Computed properties of Cu3Mg2CdSb4 (P-42m)

This crystal was built from Cu3Zn3P4 (P-43m; itself a randomly generated crystal) by replacing Zn by Cd, then replacing 66.7% of the Cd by Mg in an ordered pattern, then replacing P by Sb.

Method
The geometry is from PBEsol (GPAW, 550 eV cutoff) under symmetry constraints. Values from the machine-learned potential PET-OMat-S follow a separate relaxation.

Computing times, on virtual CPUs of a shared server
Method | k-points | One run
PBEsol (GPAW) | 6×6×6 | 2.7 min on 8 CPUs
TPSS (VASP) | 6×6×6 | not given
PET-OMat-S | n/a | under 1 s on 1 CPU
One run is the wall time to compute the 10-atom cell from scratch, at fixed geometry with those k-points, plus any analysis of its bands, orbitals and charges, which differs between methods.

A machine-learned potential finds that this structure, once disturbed, distorts and gains at least 51 meV per atom. The density of states is a broadened average over interpolated bands, and can be 20% or more from the value at the Fermi level itself.

Properties
Method | Formation energy (eV/atom) | Volume per atom (Å³) | Density of states at E_F (states/eV per atom) | Highest phonon at Γ (cm⁻¹)
PBEsol | 0.050 | 23.95 | 0.40 | n/a
PET-OMat-S | 0.048 | 25.14 | n/a | 220

It has no band gap in PBEsol, and the states at the Fermi level are mainly Sb p and Cu d.

Stability
At 0 K, local-orbital RPBE in the program SIESTA finds a vibration that is very soft or unstable. In PBEsol it is unstable against its elements.

Structure
The crystal is tetragonal (P-42m). Its primitive cell in POSCAR format:
Cu3Mg2CdSb4
1.0
6.0616 0 0
0 6.0616 0
0 0 6.5173
Sb Cu Cd Mg
4 3 1 2
Direct
0.2039 0.2039 0.21
0.7961 0.7961 0.21
0.7961 0.2039 0.79
0.2039 0.7961 0.79
0.5 0 0
0 0.5 0
0 0 0.5
0.5 0.5 0
0.5 0 0.5
0 0.5 0.5